Relaxed structures from a DFT study of interstitial N in GeSi3 (P-4m2)

They can include metastable forms and reference structures, such as a clean host or a free molecule. Learned potentials proposed many of the starting structures, and made any amorphous part.

A periodic cell (Ge24NSi72, charge -1), relaxed in r2SCAN:
97
Lattice="7.7711 0 -10.9852 3.8855 11.6566 -5.4926 7.7711 3.8855 10.9852" pbc="T T T"
Si 9.707 5.841 -13.723
Si 9.718 9.72 -13.722
Si 9.724 7.784 -12.375
Si 9.711 11.672 -12.382
Si 13.601 11.655 -12.394
Ge 7.787 7.814 -10.961
Ge 11.673 7.781 -10.978
Ge 11.662 11.661 -10.989
Ge 7.851 3.992 -10.887
Si 7.761 1.967 -9.605
Si 11.692 5.852 -9.557
Si 11.67 9.728 -9.571
Si 7.785 9.757 -9.563
Si 15.537 13.588 -9.591
Si 7.822 5.914 -9.502
Si 9.701 1.925 -8.27
Si 5.835 1.952 -8.244
Si 5.834 5.843 -8.238
Si 9.763 5.866 -8.193
Si 9.73 9.725 -8.222
Si 13.613 9.71 -8.232
Si 5.825 3.897 -6.896
Si 9.694 3.866 -6.93
Si 5.833 7.793 -6.897
Si 13.617 7.778 -6.871
Si 5.825 11.669 -6.897
Si 9.721 11.67 -6.879
Si 13.611 11.662 -6.895
Si 9.754 7.801 -6.842
Ge 11.633 3.833 -5.555
Ge 7.767 3.89 -5.497
Ge 7.775 7.788 -5.488
Ge 7.767 11.666 -5.487
Ge 11.671 11.659 -5.486
Ge 15.585 11.669 -5.536
Ge 11.694 7.766 -5.438
Si 3.86 1.964 -4.077
Si 7.764 1.952 -4.087
Si 11.507 5.749 -4.14
Si 3.865 5.846 -4.089
Si 7.725 5.84 -4.092
Si 3.878 9.738 -4.096
Si 7.783 9.732 -4.074
Si 11.684 9.734 -4.054
Si 15.553 9.775 -4.106
Si 11.659 13.603 -4.069
Si 15.539 13.562 -4.065
Si 13.428 5.332 -2.949
Si 5.8 5.827 -2.75
Si 5.826 9.71 -2.755
Si 13.617 13.624 -2.751
Si 5.817 1.947 -2.744
Si 9.713 1.942 -2.749
Si 1.928 1.966 -2.711
Si 9.641 5.824 -2.744
Si 9.73 9.724 -2.736
Si 13.639 9.889 -2.739
N 14.313 6.783 -2.586
Si 1.975 3.912 -1.36
Si 5.833 3.894 -1.396
Si 9.709 3.884 -1.392
Si 5.843 7.773 -1.403
Si 9.755 7.773 -1.411
Si 13.842 7.974 -1.447
Si 9.727 11.67 -1.386
Si 13.604 11.762 -1.359
Si 13.519 3.71 -1.339
Ge 11.795 7.732 -0.131
Ge 3.913 3.906 0.023
Ge 7.771 3.878 0.005
Ge 15.519 3.902 -0.028
Ge 7.801 7.764 -0.011
Ge 7.771 11.645 -0.008
Ge 11.661 11.694 0.029
Ge 11.616 3.855 0.065
Si 11.702 9.683 1.34
Si 3.904 1.956 1.419
Si 7.79 5.835 1.405
Si 11.686 5.859 1.373
Si 7.787 9.706 1.401
Si 11.657 13.69 1.375
Si 9.749 5.846 2.718
Si 9.756 9.655 2.708
Si 9.722 13.523 2.72
Si 13.59 13.614 2.732
Si 5.839 1.969 2.781
Si 5.859 5.835 2.766
Si 9.741 3.913 4.034
Si 9.75 11.596 4.04
Si 5.889 3.914 4.137
Si 9.7 7.755 4.1
Ge 11.65 3.912 5.483
Ge 7.859 4.063 5.534
Ge 7.772 7.786 5.524
Ge 11.648 7.78 5.491
Ge 11.661 11.669 5.484
Si 7.646 6.013 7.129

A periodic cell (Ge24NSi72, charge -1), relaxed in r2SCAN:
97
Lattice="7.7711 0 -10.9852 3.8855 11.6566 -5.4926 7.7711 3.8855 10.9852" pbc="T T T"
Si 9.723 9.721 -13.728
Si 9.724 7.779 -12.387
Si 9.749 11.669 -12.381
Si 13.596 11.295 -11.911
Ge 11.711 7.785 -11.045
Ge 11.571 11.658 -10.809
Si 7.716 2.026 -9.69
Si 7.771 5.834 -9.591
Si 11.654 5.864 -9.602
Si 7.772 9.721 -9.592
Si 11.631 9.653 -9.529
Si 15.566 13.645 -9.517
Si 9.714 1.887 -8.513
Si 5.846 1.955 -8.245
Si 5.831 5.836 -8.243
Si 9.716 5.75 -8.247
Si 9.692 9.633 -8.22
Si 5.833 9.721 -8.243
Si 13.6 9.7 -8.218
Si 9.721 3.731 -6.958
Si 5.833 3.892 -6.896
Si 9.68 7.703 -6.878
Si 5.828 7.782 -6.892
Si 13.589 7.763 -6.88
Si 9.717 11.614 -6.926
Si 5.828 11.665 -6.891
Si 13.601 11.659 -6.888
Ge 3.898 0.011 -5.509
Ge 3.895 3.877 -5.484
Ge 7.796 3.866 -5.518
Ge 11.641 3.862 -5.515
Ge 3.901 7.793 -5.472
Ge 7.749 7.777 -5.46
Ge 11.635 7.766 -5.491
Ge 7.799 11.661 -5.518
Ge 11.644 11.662 -5.507
Ge 15.548 11.672 -5.491
Si 3.89 1.942 -4.081
Si 3.904 5.83 -4.093
Si 7.768 5.81 -4.101
Si 11.633 5.815 -4.107
Si 7.764 9.744 -4.076
Si 11.626 9.731 -4.1
Si 15.539 9.729 -4.095
Si 3.888 9.75 -4.077
Si 11.646 13.599 -4.082
Si 15.544 13.617 -4.077
Si 7.749 1.99 -4.03
Si 5.844 5.789 -2.753
Si 13.577 5.828 -2.77
Si 13.576 9.73 -2.779
Si 5.825 9.982 -2.77
Si 5.814 1.924 -2.722
Si 9.712 1.957 -2.719
Si 9.703 5.825 -2.747
Si 9.697 9.721 -2.738
Si 13.594 13.597 -2.747
N 5.811 11.886 -2.555
Si 5.828 7.824 -1.576
Si 13.558 7.795 -1.451
Si 1.94 3.909 -1.432
Si 5.832 3.877 -1.421
Si 9.704 3.899 -1.379
Si 13.6 3.908 -1.402
Si 9.695 7.774 -1.399
Si 9.677 11.666 -1.387
Si 13.593 11.656 -1.402
Ge 3.899 3.947 -0.054
Ge 7.71 7.791 -0.056
Ge 15.504 7.831 -0.083
Ge 7.753 3.888 0.011
Ge 11.658 3.897 0.006
Ge 15.523 3.907 -0.012
Ge 11.645 7.776 -0.006
Ge 11.642 11.668 -0.005
Ge 15.544 11.661 -0.006
Ge 7.851 11.66 0.175
Si 3.942 2.009 1.296
Si 11.661 5.839 1.412
Si 7.753 5.863 1.379
Si 11.656 9.721 1.403
Si 11.657 13.613 1.408
Si 7.801 9.665 1.464
Si 5.808 1.944 2.741
Si 5.82 5.834 2.736
Si 9.701 5.835 2.731
Si 9.739 9.689 2.784
Si 9.734 13.617 2.779
Si 5.823 3.891 4.081
Si 9.712 3.893 4.082
Si 9.726 7.754 4.112
Si 9.73 11.66 4.108
Ge 7.769 3.889 5.484
Ge 7.769 7.772 5.498
Si 7.764 5.832 6.897
Si 9.711 5.828 8.236
Si 9.721 9.732 8.216

A periodic cell (Ge12NSi36, charge -1), relaxed in r2SCAN:
49
Lattice="-3.8855 -7.7711 -5.4926 3.8855 -7.7711 5.4926 -7.7711 3.8855 5.4926" pbc="T T T"
Si -2.001 -9.745 -2.774
Si -1.981 -5.96 -2.782
Si -5.813 -5.844 -2.738
Si -1.997 -11.642 -1.425
Si -1.958 -7.856 -1.41
Si -5.838 -7.794 -1.405
Si -1.92 -4.091 -1.384
Si -5.845 -3.909 -1.409
Ge -0.119 -11.549 0.039
Ge -3.896 -7.788 0.009
Ge -0.021 -7.816 0.01
Ge -7.808 -3.932 -0.005
Ge -3.89 -3.893 -0.013
Ge -0.005 -3.939 0.014
Si -0.048 -13.601 1.328
Si -3.896 -9.719 1.425
Si -7.802 -5.868 1.404
Si -0.019 -5.853 1.388
Si -3.906 -5.836 1.404
Si -7.785 -1.996 1.396
Si -0.052 -1.955 1.355
Si -3.896 -1.943 1.391
Si 0.106 -9.603 1.595
Si 1.894 -5.741 2.742
Si -5.837 -1.982 2.747
Si -5.854 -9.723 2.773
Si -1.931 -9.749 2.752
Si -5.854 -5.862 2.754
Si -1.961 -5.853 2.754
Si -1.963 -1.971 2.751
N 1.189 -8.795 2.937
Si -5.903 -11.667 4.113
Si -5.922 -7.786 4.124
Si -1.972 -7.811 4.086
Si 1.691 -7.608 4.074
Si -5.856 -3.921 4.097
Si -1.978 -3.91 4.105
Si -5.834 -0.037 4.093
Ge -3.908 -7.846 5.448
Ge 3.729 -7.791 5.409
Ge -3.921 -3.937 5.524
Ge -0.032 -3.879 5.507
Ge -3.893 -0.048 5.502
Ge -0.101 -7.693 5.595
Si -3.76 -5.934 6.847
Si -3.912 -1.983 6.918
Si -0.015 -5.779 6.97
Si -5.696 -6.348 8.002
Si -1.92 -5.833 8.291

A periodic cell (Ge24NSi72, charge +1), relaxed in r2SCAN:
97
Lattice="7.7711 0 -10.9852 3.8855 11.6566 -5.4926 7.7711 3.8855 10.9852" pbc="T T T"
N 11.677 11.643 -15.367
Si 9.663 9.697 -13.66
Si 9.716 7.734 -12.373
Si 13.633 11.646 -12.34
Si 9.687 11.656 -12.341
Ge 7.777 3.63 -10.975
Ge 11.66 7.763 -10.977
Ge 7.76 11.654 -10.965
Ge 11.659 11.654 -10.976
Si 7.766 5.689 -9.589
Si 11.66 5.819 -9.587
Si 7.81 9.648 -9.64
Si 11.67 9.713 -9.582
Si 15.518 13.585 -9.625
Si 7.787 1.667 -9.36
Si 9.71 5.803 -8.258
Si 9.717 9.706 -8.26
Si 5.786 1.949 -8.174
Si 9.776 1.939 -8.17
Si 13.616 9.711 -8.249
Si 13.607 13.588 -8.24
Si 6.041 11.648 -7.122
Si 5.833 3.91 -6.879
Si 9.715 3.9 -6.877
Si 5.826 7.789 -6.894
Si 9.692 7.767 -6.931
Si 13.597 7.77 -6.916
Si 9.715 11.646 -6.898
Si 13.606 11.648 -6.897
Ge 7.774 3.884 -5.479
Ge 11.661 3.886 -5.506
Ge 3.898 3.981 -5.492
Ge 7.772 7.768 -5.503
Ge 11.637 7.783 -5.542
Ge 3.892 8.017 -5.463
Ge 7.781 11.65 -5.473
Ge 11.664 11.652 -5.498
Ge 15.551 11.653 -5.5
Si 7.777 1.943 -4.08
Si 3.929 2.002 -4.128
Si 7.772 5.836 -4.089
Si 11.618 5.855 -4.147
Si 3.891 5.96 -4.088
Si 7.77 9.7 -4.089
Si 11.669 9.702 -4.103
Si 15.553 9.707 -4.102
Si 11.665 13.603 -4.101
Si 15.555 13.59 -4.093
Si 3.89 9.968 -3.856
Si 13.569 5.88 -2.86
Si 9.715 5.832 -2.752
Si 9.726 9.704 -2.766
Si 13.617 9.682 -2.755
Si 9.723 13.585 -2.762
Si 13.61 13.59 -2.759
Si 5.836 1.939 -2.743
Si 5.833 5.844 -2.748
Si 5.885 9.693 -2.674
Si 13.407 3.889 -1.622
Si 1.947 3.857 -1.406
Si 5.83 3.892 -1.413
Si 9.722 3.885 -1.413
Si 5.851 7.749 -1.359
Si 13.614 7.732 -1.405
Si 9.723 7.774 -1.407
Si 9.719 11.645 -1.421
Si 13.618 11.635 -1.426
Ge 3.891 3.879 -0.012
Ge 7.779 3.888 -0.012
Ge 11.656 3.882 0.012
Ge 7.802 7.763 0.02
Ge 11.667 7.768 -0.013
Ge 15.546 11.546 -0.012
Ge 7.799 11.627 0.006
Ge 11.67 11.633 -0.039
Si 11.667 13.589 1.345
Si 3.887 1.951 1.402
Si 7.789 5.821 1.41
Si 11.675 5.838 1.398
Si 7.804 9.711 1.423
Si 11.669 9.715 1.391
Si 9.696 13.539 2.644
Si 13.64 13.524 2.638
Si 5.835 5.82 2.734
Si 9.737 5.823 2.744
Si 13.6 9.709 2.743
Si 9.748 9.729 2.758
Si 5.825 3.878 4.07
Si 9.73 3.879 4.079
Si 9.738 7.782 4.081
Si 9.732 11.691 4.101
Ge 7.775 3.879 5.453
Ge 7.779 7.782 5.454
Si 7.777 5.834 6.838
Si 9.749 5.885 8.134
Si 9.718 9.705 8.23
Ge 7.781 3.886 10.24

A periodic cell (Ge12NSi36, charge +1), relaxed in r2SCAN:
49
Lattice="-3.8855 -7.7711 -5.4926 3.8855 -7.7711 5.4926 -7.7711 3.8855 5.4926" pbc="T T T"
Si -5.56 -5.842 -2.773
Si -1.966 -9.674 -2.728
Si -1.986 -5.827 -2.079
Si -1.957 -11.636 -1.424
Si -5.8 -7.747 -1.377
Si -5.757 -3.909 -1.425
Si -1.944 -3.727 -1.156
Si -1.959 -7.921 -1.15
Ge -7.758 -3.948 -0.113
Ge -3.866 -11.654 0.019
Ge -3.955 -7.801 0.15
Ge 0.055 -7.8 0.124
Ge -3.95 -3.84 0.133
Ge 0.065 -3.838 0.124
Si 0.274 -13.618 1.147
Si -7.987 -1.949 1.145
Si 0.041 -9.771 1.445
Si -7.815 -5.808 1.374
Si 0.008 -5.816 1.45
Si -3.885 -9.764 1.477
Si -3.894 -5.812 1.462
Si -4.023 -1.896 1.488
Si -0.055 -1.891 1.476
N -9.683 -1.961 1.707
Si -5.858 -9.738 2.75
Si -5.88 -5.802 2.726
Si -6.081 -1.931 2.744
Si -1.905 -9.722 2.774
Si -1.934 -5.804 2.776
Si 1.954 -5.826 2.762
Si -2.015 -1.925 2.811
Si -5.835 -11.719 4.019
Si -5.839 -7.746 4.017
Si -1.9 -7.759 4.079
Si 1.938 -7.801 4.066
Si -5.887 -3.877 4.082
Si -1.95 -3.879 4.13
Si -5.873 0.008 4.076
Ge -7.769 -7.723 5.422
Ge -3.882 -7.728 5.393
Ge -7.77 3.806 5.427
Ge 0.022 -7.781 5.508
Ge -3.923 -3.887 5.486
Ge -3.91 0.012 5.472
Si -3.846 -5.852 6.858
Si 0.159 -5.838 6.883
Si -3.896 -1.941 6.872
Si -5.773 -5.868 8.243
Si -1.865 -5.862 8.178

A periodic cell (Ge12NSi36, charge +1), relaxed in r2SCAN:
49
Lattice="-3.8855 -7.7711 -5.4926 3.8855 -7.7711 5.4926 -7.7711 3.8855 5.4926" pbc="T T T"
Si -1.955 -9.722 -2.743
Si -5.793 -5.809 -2.743
Si -1.968 -11.626 -1.353
Si -5.798 -7.757 -1.398
Si -1.922 -7.757 -1.448
Si -5.802 -3.872 -1.411
Si -1.931 -3.888 -1.426
Ge -7.753 -7.767 -0.003
Ge -3.833 -7.671 -0.034
Ge -7.751 -3.883 -0.006
Ge -0.008 -3.935 0.005
Ge -3.857 -3.815 -0.011
Ge -0.083 -0.101 0.082
Ge -3.93 -11.512 0.165
Si 0.099 -9.805 1.288
Si 0.026 -13.634 1.364
Si -0.078 -5.872 1.401
Si -7.787 -5.834 1.393
Si -3.859 -5.738 1.378
Si -7.761 -1.943 1.383
Si -3.871 -1.899 1.413
Si -3.79 -9.435 1.546
Si -0.036 -2.031 1.451
Si -1.797 -9.717 2.73
N -5.026 -8.977 2.742
Si -5.815 -5.751 2.675
Si -9.696 -1.934 2.717
Si -5.824 -1.943 2.733
Si -6.327 -10.101 2.835
Si -1.966 -5.8 2.787
Si 1.794 -5.821 2.799
Si -1.957 -1.948 2.793
Si -5.51 -7.711 3.891
Si -1.848 -7.758 4.085
Si 1.93 -7.791 4.084
Si -5.85 -3.872 4.067
Si -5.828 -0.047 4.104
Si -5.891 -11.864 4.228
Si -1.94 -3.854 4.158
Ge -7.619 -7.904 5.302
Ge -3.779 -7.771 5.504
Ge 0.037 -7.712 5.532
Ge -7.779 -3.924 5.476
Ge -3.926 -3.944 5.482
Si -4.131 -1.965 6.835
Si -3.855 -5.845 6.906
Si 0.02 -5.769 6.937
Si -1.933 -5.902 8.248
Si -5.804 -5.849 8.216

A periodic cell (Ge12NSi36, atomic moments summing to 0.4 μB), relaxed in r2SCAN:
49
Lattice="-3.8855 -7.7711 -5.4926 3.8855 -7.7711 5.4926 -7.7711 3.8855 5.4926" pbc="T T T"
Si -5.779 -5.907 -2.846
Si -2.032 -9.734 -2.719
Si -5.861 -3.998 -1.506
Si -1.882 -3.961 -1.455
Si -1.966 -11.69 -1.398
Si -5.909 -7.801 -1.445
Si -1.934 -7.787 -1.41
Ge -3.888 -3.994 -0.156
Ge -3.935 -7.8 -0.055
Ge -7.781 -3.99 -0.08
Ge -0.066 -7.84 0.094
Ge -7.717 -7.724 0.123
Ge -0.054 -3.872 0.086
Si -4.141 -1.996 1.093
Si -7.513 -1.999 1.16
Si -3.913 -9.757 1.348
Si -3.954 -5.847 1.345
Si 0.137 -13.651 1.367
Si -0.018 -9.793 1.443
Si -0.025 -5.851 1.416
Si -7.813 -5.792 1.478
Si -0.168 -1.944 1.474
N -5.819 -2 1.679
Si -5.827 -9.752 2.749
Si -1.987 -9.783 2.721
Si -2.008 -5.841 2.686
Si -9.465 -2 2.678
Si -2.278 -1.969 2.711
Si -5.85 -5.809 2.774
Si -5.493 -1.986 3.39
Si -5.841 -11.736 4.048
Si -1.975 -7.783 3.982
Si 1.975 -7.802 4.041
Si -5.846 -7.784 4.054
Si -2.043 -3.918 4.051
Si -5.83 -4.05 4.331
Si -5.812 0.086 4.323
Ge -0.012 -7.772 5.347
Ge -3.889 -7.773 5.413
Ge -0.064 -3.93 5.444
Ge -7.769 -7.809 5.485
Ge -7.766 3.828 5.487
Ge -3.846 -3.983 5.619
Si 0.009 -5.898 6.823
Si -3.841 -5.943 6.941
Si -3.874 -1.964 6.912
Si -5.809 -5.888 8.239
Si -1.893 -5.936 8.25
Si -5.829 -1.96 8.228

A periodic cell (Ge12NSi36, atomic moments summing to 0.4 μB), relaxed in r2SCAN:
49
Lattice="-3.8855 -7.7711 -5.4926 3.8855 -7.7711 5.4926 -7.7711 3.8855 5.4926" pbc="T T T"
Si -1.968 -9.721 -2.769
Si -5.797 -5.834 -2.748
Si -1.934 -11.582 -1.357
Si -5.827 -7.78 -1.416
Si -1.95 -7.831 -1.405
Si -1.923 -4.099 -1.385
Si -5.836 -3.9 -1.417
Ge -3.895 -11.634 0.021
Ge -3.893 -7.768 0.004
Ge -0.004 -7.743 -0.005
Ge -7.791 -3.924 -0.009
Ge -3.891 -3.878 -0.016
Ge 0.015 -11.545 0.095
Si -0.024 -13.615 1.334
Si -3.908 -9.698 1.414
Si -7.778 -5.856 1.401
Si -3.886 -5.819 1.396
Si 0.01 -5.798 1.409
Si -7.758 -1.992 1.388
Si -3.876 -1.934 1.387
Si -0.031 -1.927 1.356
Si 0.059 -9.489 1.613
Si -5.83 -5.837 2.747
Si -1.945 -5.827 2.75
Si -9.724 -2.075 2.697
Si -5.816 -1.969 2.74
Si -1.943 -1.955 2.744
Si -5.845 -9.709 2.775
Si -1.968 -9.731 2.756
Si 1.935 -5.703 2.767
N 1.2 -8.833 2.856
Si 1.689 -7.629 4.018
Si -5.876 -11.661 4.097
Si -5.858 -7.761 4.111
Si -1.952 -7.79 4.074
Si -5.83 -3.902 4.092
Si -1.948 -3.888 4.099
Si -5.815 -0.029 4.085
Ge -3.871 -7.843 5.445
Ge 3.743 -7.794 5.37
Ge -3.896 -3.904 5.514
Ge -7.76 -0.016 5.494
Ge -3.877 -0.03 5.496
Ge -0.078 -7.703 5.57
Si -3.711 -5.911 6.813
Si 0.017 -5.782 6.944
Si -3.893 -1.957 6.917
Si -5.598 -6.336 8.03
Si -1.886 -5.832 8.28

A periodic cell (Ge12NSi36, charge +1), relaxed in HSE06:
49
Lattice="-3.8855 -7.7711 -5.4926 3.8855 -7.7711 5.4926 -7.7711 3.8855 5.4926" pbc="T T T"
Si -5.806 -5.829 -2.813
N -1.966 -7.777 -2.523
Si -1.953 -11.384 -1.451
Si -5.807 -7.78 -1.486
Si -1.941 -4.162 -1.464
Si -5.789 -3.905 -1.468
Si -1.941 -7.777 -0.811
Ge -7.737 -3.891 -0.113
Ge -3.882 -11.618 -0.03
Ge -3.866 -3.924 -0.041
Ge -4.053 -7.777 0.161
Si -0.061 -13.587 1.243
Si -7.721 -5.833 1.266
Si -3.862 -1.959 1.338
Si -0.078 -1.985 1.253
Si -7.707 -1.946 1.267
Si 0.038 -9.768 1.449
Si -3.917 -9.766 1.47
Si -3.911 -5.775 1.459
Si 0.033 -5.751 1.463
Si -9.732 -5.59 2.431
Si -9.718 -2.19 2.431
Si -1.928 -9.71 2.738
Si -5.873 -5.816 2.74
Si -1.934 -1.97 2.7
Si -5.817 -1.948 2.676
Si -5.876 -9.729 2.752
Si -1.936 -5.808 2.754
Si -5.841 -11.687 4.042
Si 1.934 -7.774 4.006
Si -5.837 -3.865 4.047
Si -5.812 -0.009 4.005
Si -5.838 -7.766 4.052
Si -1.92 -7.764 4.057
Si -1.958 -3.87 4.09
Ge -3.877 -7.75 5.424
Ge 0.024 -7.772 5.448
Ge -7.786 -7.701 5.423
Ge -7.763 -0.072 5.396
Ge -3.868 -0.026 5.41
Ge -3.917 -3.885 5.487
Ge -7.598 -3.868 5.665
Si 0.023 -5.823 6.831
Si -3.898 -5.849 6.859
Si -3.904 -1.926 6.861
Si -1.934 -5.832 8.168
Si -5.8 -5.958 8.257
Si -5.804 -1.808 8.261
Ge -3.923 -3.902 10.888

A periodic cell (Ge12NSi36, net moment 1 μB), relaxed in HSE06:
49
Lattice="-3.8855 -7.7711 -5.4926 3.8855 -7.7711 5.4926 -7.7711 3.8855 5.4926" pbc="T T T"
Si -1.947 -9.723 -2.737
Si -5.796 -5.801 -2.737
Si -1.912 -7.754 -1.441
Si -5.8 -7.749 -1.387
Si -5.804 -3.861 -1.407
Si -1.932 -3.876 -1.42
Si -1.991 -11.621 -1.338
Ge -0.007 -7.788 0.005
Ge -3.824 -7.651 -0.027
Ge -7.763 -3.896 -0.017
Ge -0.012 -3.918 0.018
Ge -3.861 -3.795 -0.004
Ge -0.058 -0.065 0.077
Ge -3.965 -11.46 0.207
Si 0.09 -9.801 1.29
Si 0.022 -13.601 1.366
Si -7.793 -5.851 1.375
Si -0.06 -5.849 1.422
Si -3.865 -5.721 1.387
Si -7.767 -1.946 1.37
Si -3.869 -1.875 1.416
Si -0.028 -2.002 1.451
Si -3.797 -9.39 1.583
Si -6.09 -10.352 2.512
Si -1.794 -9.693 2.746
Si -5.832 -5.789 2.678
Si -5.832 -1.983 2.729
Si -9.698 -1.928 2.722
N -5.061 -8.97 2.755
Si -1.96 -5.788 2.798
Si 1.835 -5.807 2.804
Si -1.951 -1.94 2.797
Si -5.556 -7.742 3.918
Si 1.943 -7.776 4.094
Si -1.851 -7.749 4.104
Si -5.874 -3.918 4.052
Si -5.841 -0.095 4.102
Si -5.896 -11.881 4.204
Si -1.953 -3.846 4.17
Ge -7.641 -7.872 5.309
Ge -3.795 -7.755 5.505
Ge 0.045 -7.677 5.542
Ge -3.966 -3.94 5.46
Ge -3.88 -0.036 5.494
Si -4.097 -2.013 6.844
Si -3.864 -5.836 6.909
Si 0.003 -5.74 6.959
Si -5.814 -5.831 8.223
Si -1.944 -5.941 8.276

A periodic cell (Ge12NSi36, charge -1), relaxed in HSE06:
49
Lattice="-3.8855 -7.7711 -5.4926 3.8855 -7.7711 5.4926 -7.7711 3.8855 5.4926" pbc="T T T"
Si -1.98 -9.78 -2.797
Si -5.843 -5.81 -2.755
Si -1.982 -11.706 -1.46
Si -1.931 -4.075 -1.465
Si -1.949 -7.891 -1.433
Si -5.836 -7.774 -1.439
Si -5.836 -3.886 -1.428
Ge -3.868 -3.867 -0.065
Ge -3.892 -7.763 -0.029
Ge -7.797 -3.909 -0.049
Ge 0.024 -15.381 0.102
Si -0.007 -9.778 1.293
Si -7.801 -5.862 1.345
Si -3.875 -1.909 1.329
Si -0.027 -1.904 1.324
Si -3.888 -9.703 1.368
Si -3.897 -5.803 1.352
Si -0.013 -5.82 1.352
Si -7.773 -1.982 1.351
Si 0.048 -13.51 1.488
Si -5.846 -9.732 2.7
Si -1.914 -9.74 2.683
Si -5.851 -5.846 2.69
Si -1.953 -5.832 2.704
Si -5.82 -1.963 2.687
Si -1.949 -1.937 2.698
Si -9.672 -2.084 2.762
N 2.096 -9.14 3.898
Si -5.849 -7.796 4.025
Si -1.906 -7.797 4.017
Si -5.848 -3.905 4.035
Si -1.952 -3.882 4.042
Si -5.859 -0.017 4.038
Si -5.901 -11.631 4.095
Si 1.944 -7.556 4.315
Ge -3.862 -7.855 5.373
Ge -7.801 -7.816 5.414
Ge -3.904 -3.921 5.438
Ge -7.8 0.013 5.446
Ge -3.909 -0.036 5.441
Ge -7.781 -3.897 5.465
Ge -0.021 -3.875 5.474
Ge -0.064 -7.64 5.56
Si -3.883 -5.926 6.751
Si -3.906 -1.981 6.846
Si -0.085 -5.747 6.966
Si -5.817 -6.185 8.046
Si -5.852 -1.964 8.197
Si -2.044 -5.801 8.253

A periodic cell (Ge12NSi36, charge -3), relaxed in HSE06:
49
Lattice="-3.8855 -7.7711 -5.4926 3.8855 -7.7711 5.4926 -7.7711 3.8855 5.4926" pbc="T T T"
Si -3.879 -6.191 -3.852
N -3.862 -7.779 -2.751
Si -5.919 -5.748 -2.758
Si -5.432 -7.771 -1.668
Si -2.289 -7.776 -1.653
Si -1.854 -11.709 -1.381
Si -5.869 -3.861 -1.378
Si -1.864 -3.836 -1.36
Ge -7.586 -7.789 -0.159
Ge -0.193 -7.765 -0.094
Ge -3.859 -11.625 -0.035
Ge -3.877 -3.924 -0.029
Ge 0.009 -11.836 0.143
Ge -3.862 -7.753 0.149
Ge -7.805 -3.897 0.055
Ge 0.025 -3.712 0.132
Si -0.014 -9.725 1.315
Si 0.013 -5.816 1.313
Si -7.723 -5.919 1.362
Si -3.926 -1.987 1.378
Si -7.738 -1.907 1.403
Si -3.88 -9.727 1.451
Si -3.869 -5.801 1.478
Si 0.025 -1.605 1.64
Si -5.849 -9.701 2.749
Si -1.91 -9.717 2.748
Si 1.882 -9.741 2.722
Si -1.879 -5.811 2.743
Si -2.022 -2.027 2.733
Si -9.605 -5.929 2.753
Si -5.832 -5.805 2.782
Si -5.821 -1.933 2.77
Si -9.633 -1.836 2.766
Si -5.822 -11.67 4.047
Si 1.921 -7.776 4.001
Si -5.886 -7.759 4.116
Si -1.927 -7.76 4.066
Si -5.891 -3.872 4.14
Si -1.964 -3.91 4.115
Si -5.83 -0.012 4.152
Ge -3.885 -7.757 5.464
Ge 0.017 -7.782 5.484
Ge -3.913 -3.878 5.516
Si -3.915 -5.833 6.904
Si -0.049 -5.804 6.855
Si -3.899 -1.887 6.856
Si -1.958 -5.869 8.24
Si -5.852 -1.932 8.201
Ge -3.915 -3.906 10.849

A periodic cell (Ge12NSi36, charge -2, net moment 1 μB), relaxed in HSE06:
49
Lattice="-3.8855 -7.7711 -5.4926 3.8855 -7.7711 5.4926 -7.7711 3.8855 5.4926" pbc="T T T"
Si -3.877 -6.225 -3.828
N -3.857 -7.793 -2.778
Si -5.914 -5.744 -2.745
Si -5.459 -7.778 -1.659
Si -2.272 -7.78 -1.647
Si -1.871 -11.724 -1.37
Si -5.871 -3.855 -1.371
Si -1.905 -3.817 -1.361
Ge -7.58 -7.786 -0.149
Ge -0.19 -7.757 -0.114
Ge -3.866 -11.626 -0.025
Ge -3.895 -3.917 -0.01
Ge 0.013 -11.805 0.114
Ge -3.864 -7.744 0.133
Ge -7.807 -3.895 0.056
Ge 0.022 -3.768 0.064
Si -0.018 -9.717 1.332
Si -3.877 -9.718 1.439
Si -7.721 -5.913 1.364
Si 0.004 -5.814 1.35
Si -3.929 -1.977 1.386
Si -7.744 -1.909 1.405
Si -3.875 -5.803 1.48
Si 0.024 -1.574 1.675
Si -5.844 -9.698 2.736
Si 1.889 -9.732 2.712
Si -2.03 -2.041 2.744
Si -1.918 -9.715 2.75
Si -9.595 -5.944 2.758
Si -5.837 -5.803 2.784
Si -1.896 -5.817 2.758
Si -5.829 -1.935 2.772
Si -9.63 -1.834 2.775
Si -5.802 -11.667 4.031
Si 1.909 -7.778 3.997
Si -5.869 -7.767 4.11
Si -1.927 -7.768 4.076
Si -5.884 -3.87 4.142
Si -1.968 -3.918 4.128
Si -5.801 0.003 4.139
Ge -3.882 -7.759 5.47
Ge 0.018 -7.78 5.488
Ge -3.915 -3.878 5.523
Si -3.91 -5.834 6.901
Si -0.033 -5.807 6.855
Si -3.895 -1.886 6.855
Si -1.948 -5.862 8.225
Si -5.841 -1.933 8.202
Ge -3.904 -3.905 10.804
